Relaxed structures from a DFT study of the reaction Br* + H* → HBr(g) (recombinative desorption) at neighbouring atoms of two dimers in one row (Si-Br and Si-H) on otherwise clean Si(001)-2×1

They can include metastable forms and reference structures, such as a clean host or a free molecule. Learned potentials proposed many of the starting structures, and made any amorphous part.

A slab (BrH33Si112), relaxed in r2SCAN+rVV10 with the first 64 atoms held:
146
Lattice="15.3748 0 0 0 15.3748 0 0 0 22.5" pbc="T T F"
H 1.922 0.789 6
H 5.766 0.789 6
H 9.609 0.789 6
H 13.453 0.789 6
H 1.922 3.055 6
H 5.766 3.055 6
H 9.609 3.055 6
H 13.453 3.055 6
H 1.922 4.633 6
H 5.766 4.633 6
H 9.609 4.633 6
H 13.453 4.633 6
H 1.922 6.899 6
H 5.766 6.899 6
H 9.609 6.899 6
H 13.453 6.899 6
H 1.922 8.476 6
H 5.766 8.476 6
H 9.609 8.476 6
H 13.453 8.476 6
H 1.922 10.742 6
H 5.766 10.742 6
H 9.609 10.742 6
H 13.453 10.742 6
H 1.922 12.32 6
H 5.766 12.32 6
H 9.609 12.32 6
H 13.453 12.32 6
H 1.922 14.586 6
H 5.766 14.586 6
H 9.609 14.586 6
H 13.453 14.586 6
Si 1.922 1.922 6.968
Si 5.766 1.922 6.968
Si 9.609 1.922 6.968
Si 13.453 1.922 6.968
Si 1.922 5.766 6.968
Si 5.766 5.766 6.968
Si 9.609 5.766 6.968
Si 13.453 5.766 6.968
Si 1.922 9.609 6.968
Si 5.766 9.609 6.968
Si 9.609 9.609 6.968
Si 13.453 9.609 6.968
Si 1.922 13.453 6.968
Si 5.766 13.453 6.968
Si 9.609 13.453 6.968
Si 13.453 13.453 6.968
Si 0 1.922 8.327
Si 3.844 1.922 8.327
Si 7.687 1.922 8.327
Si 11.531 1.922 8.327
Si 0 5.766 8.327
Si 3.844 5.766 8.327
Si 7.687 5.766 8.327
Si 11.531 5.766 8.327
Si 0 9.609 8.327
Si 3.844 9.609 8.327
Si 7.687 9.609 8.327
Si 11.531 9.609 8.327
Si 0 13.453 8.327
Si 3.844 13.453 8.327
Si 7.687 13.453 8.327
Si 11.531 13.453 8.327
Si 3.864 0.001 9.685
Si 11.545 0 9.684
Si 15.319 0.002 9.674
Si 3.9 3.841 9.677
Si 7.665 3.842 9.681
Si 11.584 3.844 9.688
Si 15.351 3.843 9.688
Si 3.866 7.686 9.683
Si 7.65 7.697 9.699
Si 11.56 7.692 9.686
Si 15.322 7.685 9.677
Si 3.902 11.532 9.677
Si 7.664 11.529 9.684
Si 11.579 11.527 9.689
Si 15.355 11.529 9.684
Si 7.625 15.373 9.682
Si 1.893 0.001 10.937
Si 9.579 0.006 10.946
Si 1.949 3.844 10.94
Si 9.625 3.853 10.947
Si 1.898 7.684 10.94
Si 1.95 11.53 10.939
Si 9.615 7.72 10.974
Si 9.624 11.526 10.958
Si 13.433 0.01 11.122
Si 5.784 3.834 11.13
Si 13.473 3.846 11.147
Si 5.745 7.684 11.135
Si 13.443 7.673 11.134
Si 5.782 11.534 11.134
Si 13.474 11.519 11.137
Si 5.738 15.372 11.143
Si 1.919 1.921 12.264
Si 9.597 1.929 12.279
Si 1.922 5.764 12.271
Si 9.643 5.782 12.257
Si 1.927 9.608 12.263
Si 9.604 9.64 12.337
Si 1.924 13.453 12.263
Si 9.558 13.453 12.26
Si 13.452 1.917 12.549
Si 5.75 5.753 12.527
Si 5.746 9.607 12.535
Si 13.483 9.593 12.539
Si 13.491 13.459 12.51
Si 5.763 1.921 12.552
Si 13.441 5.763 12.561
Si 5.763 13.452 12.55
Si 7.791 5.794 13.739
Si 11.459 13.436 13.728
Si 0.105 1.813 13.801
Si 7.783 1.802 13.82
Si 3.733 2.028 13.801
Si 11.422 2.012 13.802
Si 3.739 5.652 13.804
Si 11.403 5.725 13.797
Si 0.102 5.871 13.801
Si 0.122 9.489 13.803
Si 11.491 9.491 13.833
Si 7.756 9.595 13.788
Si 3.734 9.714 13.801
Si 3.736 13.346 13.799
Si 7.789 13.51 13.799
Si 0.115 13.563 13.802
Si 2.847 -0.001 14.533
Si 10.481 0.01 14.539
Si 0.989 3.844 14.534
Si 8.714 3.809 14.54
Si 2.861 7.681 14.54
Si 0.989 11.527 14.532
Si 10.708 11.481 14.71
Si 8.473 7.684 14.965
Si 8.332 11.538 14.969
Si 10.873 7.624 15.088
Si 10.929 3.856 15.206
Si 0.624 0.002 15.265
Si 3.213 3.839 15.263
Si 0.636 7.678 15.266
Si 3.21 11.531 15.256
Si 8.268 15.341 15.256
H 7.945 11.546 16.407
Br 7.504 7.642 17.001

A slab (BrH33Si112), relaxed in r2SCAN+rVV10 with the first 64 atoms held:
146
Lattice="15.3748 0 0 0 15.3748 0 0 0 22.5" pbc="T T F"
H 1.922 0.789 6
H 5.766 0.789 6
H 9.609 0.789 6
H 13.453 0.789 6
H 1.922 3.055 6
H 5.766 3.055 6
H 9.609 3.055 6
H 13.453 3.055 6
H 1.922 4.633 6
H 5.766 4.633 6
H 9.609 4.633 6
H 13.453 4.633 6
H 1.922 6.899 6
H 5.766 6.899 6
H 9.609 6.899 6
H 13.453 6.899 6
H 1.922 8.476 6
H 5.766 8.476 6
H 9.609 8.476 6
H 13.453 8.476 6
H 1.922 10.742 6
H 5.766 10.742 6
H 9.609 10.742 6
H 13.453 10.742 6
H 1.922 12.32 6
H 5.766 12.32 6
H 9.609 12.32 6
H 13.453 12.32 6
H 1.922 14.586 6
H 5.766 14.586 6
H 9.609 14.586 6
H 13.453 14.586 6
Si 1.922 1.922 6.968
Si 5.766 1.922 6.968
Si 9.609 1.922 6.968
Si 13.453 1.922 6.968
Si 1.922 5.766 6.968
Si 5.766 5.766 6.968
Si 9.609 5.766 6.968
Si 13.453 5.766 6.968
Si 1.922 9.609 6.968
Si 5.766 9.609 6.968
Si 9.609 9.609 6.968
Si 13.453 9.609 6.968
Si 1.922 13.453 6.968
Si 5.766 13.453 6.968
Si 9.609 13.453 6.968
Si 13.453 13.453 6.968
Si 0 1.922 8.327
Si 3.844 1.922 8.327
Si 7.687 1.922 8.327
Si 11.531 1.922 8.327
Si 0 5.766 8.327
Si 3.844 5.766 8.327
Si 7.687 5.766 8.327
Si 11.531 5.766 8.327
Si 0 9.609 8.327
Si 3.844 9.609 8.327
Si 7.687 9.609 8.327
Si 11.531 9.609 8.327
Si 0 13.453 8.327
Si 3.844 13.453 8.327
Si 7.687 13.453 8.327
Si 11.531 13.453 8.327
Si 3.865 0 9.686
Si 7.628 -0.001 9.686
Si 11.543 0.001 9.687
Si 15.315 0.002 9.678
Si 3.901 3.841 9.677
Si 7.67 3.843 9.684
Si 11.586 3.845 9.688
Si 15.353 3.843 9.686
Si 3.864 7.687 9.683
Si 7.64 7.69 9.688
Si 11.557 7.688 9.682
Si 15.317 7.686 9.679
Si 3.904 11.533 9.677
Si 7.667 11.53 9.685
Si 11.582 11.529 9.686
Si 15.357 11.531 9.684
Si 1.893 0.001 10.938
Si 1.95 3.843 10.939
Si 1.896 7.686 10.939
Si 1.952 11.532 10.939
Si 9.631 3.849 10.954
Si 9.601 7.704 10.952
Si 9.628 11.526 10.954
Si 9.58 15.372 10.956
Si 13.429 0.008 11.131
Si 5.785 3.832 11.128
Si 13.476 3.845 11.145
Si 5.744 7.688 11.134
Si 13.436 7.681 11.136
Si 5.784 11.538 11.134
Si 13.476 11.53 11.136
Si 5.741 15.371 11.146
Si 1.921 1.922 12.265
Si 9.605 1.925 12.283
Si 1.923 5.765 12.267
Si 9.643 5.782 12.264
Si 1.926 9.609 12.264
Si 9.612 9.613 12.291
Si 9.574 13.445 12.273
Si 1.924 13.454 12.266
Si 5.744 5.753 12.523
Si 5.753 9.613 12.533
Si 13.474 9.606 12.537
Si 13.473 13.46 12.529
Si 5.764 1.921 12.553
Si 13.452 1.92 12.553
Si 13.452 5.764 12.555
Si 5.773 13.452 12.557
Si 7.781 5.782 13.74
Si 0.108 1.814 13.803
Si 7.785 1.802 13.824
Si 3.735 2.028 13.802
Si 11.426 2.027 13.815
Si 3.736 5.653 13.804
Si 11.421 5.694 13.801
Si 0.108 5.872 13.801
Si 0.116 9.497 13.8
Si 7.781 9.622 13.765
Si 11.453 9.61 13.783
Si 3.738 9.718 13.8
Si 3.74 13.345 13.8
Si 11.441 13.423 13.759
Si 7.803 13.503 13.807
Si 0.111 13.563 13.802
Si 10.496 0.025 14.545
Si 0.993 3.843 14.536
Si 8.721 3.805 14.542
Si 2.861 7.686 14.536
Si 0.992 11.53 14.533
Si 2.852 15.372 14.535
Si 8.433 7.692 14.947
Si 10.823 7.666 14.918
Si 10.766 11.527 14.947
Si 8.367 11.543 14.992
Si 10.935 3.857 15.243
Si 8.281 15.345 15.248
Si 0.628 0.001 15.265
Si 3.217 3.84 15.265
Si 0.636 7.684 15.261
Si 3.214 11.532 15.258
H 7.861 11.521 16.394
Br 7.567 7.666 17.022

A slab (BrH33Si112), relaxed in r2SCAN+rVV10 with the first 64 atoms held:
146
Lattice="15.3748 0 0 0 15.3748 0 0 0 22.5" pbc="T T F"
H 1.922 0.789 6
H 5.766 0.789 6
H 9.609 0.789 6
H 13.453 0.789 6
H 1.922 3.055 6
H 5.766 3.055 6
H 9.609 3.055 6
H 13.453 3.055 6
H 1.922 4.633 6
H 5.766 4.633 6
H 9.609 4.633 6
H 13.453 4.633 6
H 1.922 6.899 6
H 5.766 6.899 6
H 9.609 6.899 6
H 13.453 6.899 6
H 1.922 8.476 6
H 5.766 8.476 6
H 9.609 8.476 6
H 13.453 8.476 6
H 1.922 10.742 6
H 5.766 10.742 6
H 9.609 10.742 6
H 13.453 10.742 6
H 1.922 12.32 6
H 5.766 12.32 6
H 9.609 12.32 6
H 13.453 12.32 6
H 1.922 14.586 6
H 5.766 14.586 6
H 9.609 14.586 6
H 13.453 14.586 6
Si 1.922 1.922 6.968
Si 5.766 1.922 6.968
Si 9.609 1.922 6.968
Si 13.453 1.922 6.968
Si 1.922 5.766 6.968
Si 5.766 5.766 6.968
Si 9.609 5.766 6.968
Si 13.453 5.766 6.968
Si 1.922 9.609 6.968
Si 5.766 9.609 6.968
Si 9.609 9.609 6.968
Si 13.453 9.609 6.968
Si 1.922 13.453 6.968
Si 5.766 13.453 6.968
Si 9.609 13.453 6.968
Si 13.453 13.453 6.968
Si 0 1.922 8.327
Si 3.844 1.922 8.327
Si 7.687 1.922 8.327
Si 11.531 1.922 8.327
Si 0 5.766 8.327
Si 3.844 5.766 8.327
Si 7.687 5.766 8.327
Si 11.531 5.766 8.327
Si 0 9.609 8.327
Si 3.844 9.609 8.327
Si 7.687 9.609 8.327
Si 11.531 9.609 8.327
Si 0 13.453 8.327
Si 3.844 13.453 8.327
Si 7.687 13.453 8.327
Si 11.531 13.453 8.327
Si 3.899 0.003 9.675
Si 15.357 0.002 9.681
Si 3.862 3.844 9.688
Si 7.627 3.845 9.687
Si 11.544 3.842 9.688
Si 15.31 3.843 9.682
Si 3.907 7.685 9.677
Si 7.679 7.694 9.699
Si 11.591 7.691 9.689
Si 15.364 7.685 9.684
Si 3.86 11.531 9.681
Si 7.627 11.528 9.682
Si 11.555 11.53 9.68
Si 15.315 11.53 9.678
Si 7.665 15.373 9.682
Si 11.588 15.373 9.684
Si 1.948 0.002 10.938
Si 9.629 0.003 10.945
Si 1.89 3.846 10.94
Si 1.957 7.683 10.941
Si 1.893 11.528 10.938
Si 9.589 11.515 10.934
Si 9.58 3.853 10.952
Si 9.65 7.699 10.977
Si 5.781 0.013 11.127
Si 13.481 0.008 11.134
Si 13.423 3.843 11.14
Si 5.739 3.853 11.147
Si 5.786 7.677 11.136
Si 13.487 7.675 11.135
Si 5.737 11.524 11.135
Si 13.431 11.525 11.135
Si 9.61 13.436 12.244
Si 1.918 1.923 12.265
Si 9.601 1.92 12.277
Si 1.924 5.764 12.274
Si 9.592 5.767 12.286
Si 1.926 9.607 12.266
Si 9.605 9.64 12.313
Si 1.918 13.453 12.259
Si 5.759 1.925 12.548
Si 5.744 9.598 12.536
Si 13.474 9.598 12.535
Si 5.728 13.463 12.516
Si 13.47 13.456 12.527
Si 13.448 1.923 12.552
Si 5.778 5.768 12.566
Si 13.448 5.759 12.553
Si 7.758 13.431 13.74
Si 3.731 1.819 13.8
Si 11.418 1.82 13.804
Si 0.104 2.03 13.802
Si 7.777 2.054 13.816
Si 0.102 5.654 13.803
Si 7.815 5.719 13.803
Si 3.743 5.876 13.809
Si 11.42 5.862 13.806
Si 11.478 9.448 13.825
Si 3.733 9.494 13.809
Si 7.766 9.576 13.775
Si 0.115 9.71 13.798
Si 0.109 13.346 13.798
Si 3.724 13.565 13.801
Si 11.439 13.557 13.759
Si 0.992 0.002 14.532
Si 8.692 0.042 14.534
Si 2.852 3.85 14.54
Si 10.515 3.849 14.529
Si 0.991 7.679 14.538
Si 2.85 11.528 14.532
Si 10.732 11.493 14.544
Si 8.45 7.668 14.976
Si 8.384 11.514 14.954
Si 8.298 3.878 15.239
Si 10.914 15.359 15.241
Si 3.214 0.004 15.263
Si 0.628 3.842 15.263
Si 3.211 7.684 15.271
Si 10.873 7.659 15.265
Si 0.625 11.529 15.255
H 8.038 11.563 16.401
Br 7.432 7.714 16.992

A slab (BrH33Si112), relaxed in r2SCAN+rVV10 with the first 64 atoms held:
146
Lattice="15.3748 0 0 0 15.3748 0 0 0 25" pbc="T T F"
H 1.922 0.789 6
H 5.766 0.789 6
H 9.609 0.789 6
H 13.453 0.789 6
H 1.922 3.055 6
H 5.766 3.055 6
H 9.609 3.055 6
H 13.453 3.055 6
H 1.922 4.633 6
H 5.766 4.633 6
H 9.609 4.633 6
H 13.453 4.633 6
H 1.922 6.899 6
H 5.766 6.899 6
H 9.609 6.899 6
H 13.453 6.899 6
H 1.922 8.476 6
H 5.766 8.476 6
H 9.609 8.476 6
H 13.453 8.476 6
H 1.922 10.742 6
H 5.766 10.742 6
H 9.609 10.742 6
H 13.453 10.742 6
H 1.922 12.32 6
H 5.766 12.32 6
H 9.609 12.32 6
H 13.453 12.32 6
H 1.922 14.586 6
H 5.766 14.586 6
H 9.609 14.586 6
H 13.453 14.586 6
Si 1.922 1.922 6.968
Si 5.766 1.922 6.968
Si 9.609 1.922 6.968
Si 13.453 1.922 6.968
Si 1.922 5.766 6.968
Si 5.766 5.766 6.968
Si 9.609 5.766 6.968
Si 13.453 5.766 6.968
Si 1.922 9.609 6.968
Si 5.766 9.609 6.968
Si 9.609 9.609 6.968
Si 13.453 9.609 6.968
Si 1.922 13.453 6.968
Si 5.766 13.453 6.968
Si 9.609 13.453 6.968
Si 13.453 13.453 6.968
Si 0 1.922 8.327
Si 3.844 1.922 8.327
Si 7.687 1.922 8.327
Si 11.531 1.922 8.327
Si 0 5.766 8.327
Si 3.844 5.766 8.327
Si 7.687 5.766 8.327
Si 11.531 5.766 8.327
Si 0 9.609 8.327
Si 3.844 9.609 8.327
Si 7.687 9.609 8.327
Si 11.531 9.609 8.327
Si 0 13.453 8.327
Si 3.844 13.453 8.327
Si 7.687 13.453 8.327
Si 11.531 13.453 8.327
Si 3.864 0 9.689
Si 7.627 -0.001 9.687
Si 11.542 0.001 9.689
Si 15.311 0.001 9.681
Si 3.898 3.84 9.674
Si 7.663 3.844 9.68
Si 11.588 3.845 9.683
Si 15.358 3.842 9.68
Si 3.862 7.688 9.682
Si 7.631 7.69 9.682
Si 11.553 7.69 9.681
Si 15.315 7.689 9.679
Si 3.908 11.534 9.677
Si 7.683 11.524 9.701
Si 11.588 11.526 9.692
Si 15.364 11.533 9.682
Si 1.949 3.842 10.939
Si 9.627 3.833 10.941
Si 1.894 7.688 10.938
Si 9.589 7.704 10.939
Si 1.957 11.535 10.939
Si 1.89 15.373 10.94
Si 9.649 11.51 10.986
Si 9.578 15.357 10.955
Si 13.424 0.003 11.138
Si 5.78 3.83 11.125
Si 13.482 3.839 11.131
Si 5.741 7.696 11.135
Si 13.431 7.696 11.136
Si 5.787 11.545 11.135
Si 13.488 11.545 11.134
Si 5.742 15.367 11.15
Si 9.619 5.777 12.238
Si 1.917 1.921 12.265
Si 9.604 1.919 12.277
Si 1.919 5.765 12.262
Si 1.927 9.611 12.262
Si 9.61 9.566 12.338
Si 9.591 13.446 12.29
Si 1.922 13.454 12.273
Si 13.45 1.924 12.549
Si 5.727 5.755 12.512
Si 13.473 5.764 12.525
Si 5.75 9.624 12.536
Si 13.48 9.626 12.536
Si 13.449 13.462 12.548
Si 5.76 1.922 12.551
Si 5.786 13.451 12.569
Si 7.76 5.779 13.726
Si 0.102 1.815 13.802
Si 7.781 1.796 13.818
Si 3.731 2.029 13.8
Si 11.422 2.033 13.802
Si 3.727 5.655 13.802
Si 11.442 5.674 13.751
Si 0.109 5.874 13.799
Si 0.12 9.508 13.798
Si 3.736 9.725 13.802
Si 7.762 9.67 13.791
Si 11.495 9.786 13.838
Si 3.745 13.347 13.801
Si 11.424 13.37 13.8
Si 7.821 13.485 13.817
Si 0.101 13.563 13.804
Si 10.524 0.007 14.532
Si 0.987 3.843 14.536
Si 8.706 3.805 14.534
Si 2.855 7.692 14.531
Si 10.749 7.74 14.543
Si 0.992 11.539 14.54
Si 2.851 15.372 14.535
Si 8.4 7.709 14.906
Si 8.45 11.555 15.03
Si 10.926 3.872 15.238
Si 8.306 15.344 15.234
Si 0.627 0.002 15.261
Si 3.211 3.841 15.263
Si 0.631 7.69 15.256
Si 3.215 11.538 15.262
Si 10.883 11.576 15.258
H 7.819 11.531 16.381
Br 7.852 7.615 17.078

A slab (BrH33Si112), relaxed in r2SCAN+rVV10 with the first 64 atoms held:
146
Lattice="15.3748 0 0 0 15.3748 0 0 0 25" pbc="T T F"
H 1.922 0.789 6
H 5.766 0.789 6
H 9.609 0.789 6
H 13.453 0.789 6
H 1.922 3.055 6
H 5.766 3.055 6
H 9.609 3.055 6
H 13.453 3.055 6
H 1.922 4.633 6
H 5.766 4.633 6
H 9.609 4.633 6
H 13.453 4.633 6
H 1.922 6.899 6
H 5.766 6.899 6
H 9.609 6.899 6
H 13.453 6.899 6
H 1.922 8.476 6
H 5.766 8.476 6
H 9.609 8.476 6
H 13.453 8.476 6
H 1.922 10.742 6
H 5.766 10.742 6
H 9.609 10.742 6
H 13.453 10.742 6
H 1.922 12.32 6
H 5.766 12.32 6
H 9.609 12.32 6
H 13.453 12.32 6
H 1.922 14.586 6
H 5.766 14.586 6
H 9.609 14.586 6
H 13.453 14.586 6
Si 1.922 1.922 6.968
Si 5.766 1.922 6.968
Si 9.609 1.922 6.968
Si 13.453 1.922 6.968
Si 1.922 5.766 6.968
Si 5.766 5.766 6.968
Si 9.609 5.766 6.968
Si 13.453 5.766 6.968
Si 1.922 9.609 6.968
Si 5.766 9.609 6.968
Si 9.609 9.609 6.968
Si 13.453 9.609 6.968
Si 1.922 13.453 6.968
Si 5.766 13.453 6.968
Si 9.609 13.453 6.968
Si 13.453 13.453 6.968
Si 0 1.922 8.327
Si 3.844 1.922 8.327
Si 7.687 1.922 8.327
Si 11.531 1.922 8.327
Si 0 5.766 8.327
Si 3.844 5.766 8.327
Si 7.687 5.766 8.327
Si 11.531 5.766 8.327
Si 0 9.609 8.327
Si 3.844 9.609 8.327
Si 7.687 9.609 8.327
Si 11.531 9.609 8.327
Si 0 13.453 8.327
Si 3.844 13.453 8.327
Si 7.687 13.453 8.327
Si 11.531 13.453 8.327
Si 3.864 0.001 9.685
Si 11.545 0 9.683
Si 15.32 0.003 9.672
Si 3.902 3.841 9.679
Si 7.668 3.841 9.684
Si 11.585 3.844 9.688
Si 15.35 3.844 9.69
Si 3.867 7.686 9.683
Si 7.652 7.698 9.7
Si 11.562 7.692 9.686
Si 15.323 7.685 9.677
Si 3.901 11.532 9.677
Si 7.659 11.53 9.68
Si 11.578 11.528 9.687
Si 15.354 11.528 9.685
Si 7.624 15.372 9.682
Si 1.894 0.001 10.937
Si 9.579 0.012 10.945
Si 1.949 3.845 10.94
Si 1.899 7.683 10.94
Si 1.949 11.529 10.939
Si 9.618 11.529 10.948
Si 9.628 3.857 10.951
Si 9.619 7.721 10.975
Si 13.435 0.012 11.118
Si 5.787 3.834 11.133
Si 5.746 7.682 11.135
Si 13.446 7.668 11.133
Si 5.781 11.532 11.136
Si 13.471 11.513 11.138
Si 5.738 15.373 11.144
Si 13.471 3.85 11.151
Si 1.917 1.922 12.263
Si 9.598 1.931 12.283
Si 1.923 5.764 12.273
Si 9.652 5.784 12.262
Si 1.927 9.607 12.264
Si 9.606 9.654 12.334
Si 1.922 13.454 12.261
Si 9.551 13.454 12.252
Si 13.453 1.916 12.547
Si 5.757 5.754 12.533
Si 5.747 9.603 12.535
Si 13.478 9.585 12.541
Si 5.76 13.452 12.549
Si 13.496 13.459 12.501
Si 5.764 1.919 12.556
Si 13.432 5.765 12.57
Si 7.8 5.8 13.744
Si 11.464 13.436 13.715
Si 0.105 1.813 13.801
Si 7.785 1.8 13.825
Si 3.731 2.028 13.801
Si 11.427 2.01 13.806
Si 3.741 5.652 13.806
Si 11.395 5.754 13.816
Si 0.1 5.871 13.801
Si 11.491 9.431 13.843
Si 0.119 9.484 13.804
Si 7.759 9.578 13.786
Si 3.734 9.712 13.801
Si 3.733 13.347 13.798
Si 7.786 13.512 13.797
Si 0.114 13.562 13.8
Si 2.841 0 14.531
Si 10.477 0.007 14.534
Si 0.987 3.844 14.535
Si 8.717 3.81 14.541
Si 2.861 7.68 14.542
Si 0.985 11.523 14.53
Si 10.68 11.449 14.596
Si 8.502 7.68 14.979
Si 8.324 11.531 14.956
Si 10.929 3.86 15.197
Si 10.906 7.613 15.206
Si 0.62 0 15.266
Si 3.212 3.839 15.263
Si 0.636 7.676 15.268
Si 3.207 11.531 15.253
Si 8.27 15.336 15.257
H 7.997 11.544 16.41
Br 7.464 7.653 16.986

A slab (BrH33Si112), relaxed in r2SCAN+rVV10 with the first 64 atoms held:
146
Lattice="15.3748 0 0 0 15.3748 0 0 0 25" pbc="T T F"
H 1.922 0.789 6
H 5.766 0.789 6
H 9.609 0.789 6
H 13.453 0.789 6
H 1.922 3.055 6
H 5.766 3.055 6
H 9.609 3.055 6
H 13.453 3.055 6
H 1.922 4.633 6
H 5.766 4.633 6
H 9.609 4.633 6
H 13.453 4.633 6
H 1.922 6.899 6
H 5.766 6.899 6
H 9.609 6.899 6
H 13.453 6.899 6
H 1.922 8.476 6
H 5.766 8.476 6
H 9.609 8.476 6
H 13.453 8.476 6
H 1.922 10.742 6
H 5.766 10.742 6
H 9.609 10.742 6
H 13.453 10.742 6
H 1.922 12.32 6
H 5.766 12.32 6
H 9.609 12.32 6
H 13.453 12.32 6
H 1.922 14.586 6
H 5.766 14.586 6
H 9.609 14.586 6
H 13.453 14.586 6
Si 1.922 1.922 6.968
Si 5.766 1.922 6.968
Si 9.609 1.922 6.968
Si 13.453 1.922 6.968
Si 1.922 5.766 6.968
Si 5.766 5.766 6.968
Si 9.609 5.766 6.968
Si 13.453 5.766 6.968
Si 1.922 9.609 6.968
Si 5.766 9.609 6.968
Si 9.609 9.609 6.968
Si 13.453 9.609 6.968
Si 1.922 13.453 6.968
Si 5.766 13.453 6.968
Si 9.609 13.453 6.968
Si 13.453 13.453 6.968
Si 0 1.922 8.327
Si 3.844 1.922 8.327
Si 7.687 1.922 8.327
Si 11.531 1.922 8.327
Si 0 5.766 8.327
Si 3.844 5.766 8.327
Si 7.687 5.766 8.327
Si 11.531 5.766 8.327
Si 0 9.609 8.327
Si 3.844 9.609 8.327
Si 7.687 9.609 8.327
Si 11.531 9.609 8.327
Si 0 13.453 8.327
Si 3.844 13.453 8.327
Si 7.687 13.453 8.327
Si 11.531 13.453 8.327
Si 3.864 0 9.687
Si 7.628 -0.001 9.686
Si 11.543 0.001 9.687
Si 15.315 0.002 9.678
Si 3.901 3.841 9.677
Si 7.669 3.843 9.684
Si 11.586 3.845 9.688
Si 15.354 3.843 9.686
Si 3.864 7.687 9.683
Si 7.64 7.69 9.688
Si 11.557 7.689 9.683
Si 15.318 7.686 9.679
Si 3.903 11.533 9.677
Si 7.667 11.53 9.685
Si 11.583 11.529 9.687
Si 15.357 11.531 9.684
Si 1.893 0.001 10.939
Si 1.95 3.843 10.94
Si 1.895 7.686 10.94
Si 1.952 11.532 10.94
Si 9.579 -0.002 10.955
Si 9.631 3.85 10.953
Si 9.601 7.705 10.952
Si 9.629 11.528 10.955
Si 13.429 0.008 11.131
Si 5.785 3.832 11.128
Si 13.476 3.844 11.145
Si 5.744 7.688 11.134
Si 13.436 7.68 11.136
Si 5.784 11.538 11.134
Si 13.477 11.53 11.136
Si 5.741 15.371 11.146
Si 1.921 1.922 12.266
Si 9.605 1.926 12.283
Si 1.923 5.764 12.268
Si 9.642 5.783 12.264
Si 1.926 9.609 12.265
Si 9.611 9.614 12.292
Si 9.574 13.447 12.273
Si 1.924 13.454 12.266
Si 5.744 5.753 12.523
Si 5.752 9.613 12.533
Si 13.475 9.605 12.536
Si 13.473 13.46 12.528
Si 5.764 1.921 12.553
Si 13.453 1.92 12.553
Si 13.453 5.764 12.555
Si 5.773 13.452 12.557
Si 7.78 5.782 13.74
Si 0.107 1.813 13.804
Si 7.785 1.802 13.823
Si 3.735 2.028 13.802
Si 11.426 2.025 13.813
Si 3.736 5.653 13.804
Si 11.422 5.691 13.801
Si 0.108 5.871 13.801
Si 0.116 9.496 13.801
Si 7.779 9.622 13.766
Si 11.453 9.606 13.782
Si 3.738 9.718 13.801
Si 3.74 13.346 13.8
Si 11.44 13.421 13.758
Si 7.803 13.505 13.806
Si 0.111 13.563 13.803
Si 10.497 0.022 14.544
Si 0.993 3.843 14.537
Si 8.72 3.805 14.543
Si 2.861 7.686 14.537
Si 0.991 11.53 14.534
Si 2.853 15.372 14.536
Si 8.431 7.693 14.947
Si 10.822 7.663 14.914
Si 10.764 11.523 14.943
Si 8.366 11.544 14.992
Si 10.934 3.855 15.241
Si 8.282 15.345 15.248
Si 0.629 0 15.265
Si 3.216 3.84 15.266
Si 0.636 7.683 15.261
Si 3.214 11.532 15.258
H 7.858 11.523 16.393
Br 7.565 7.665 17.022
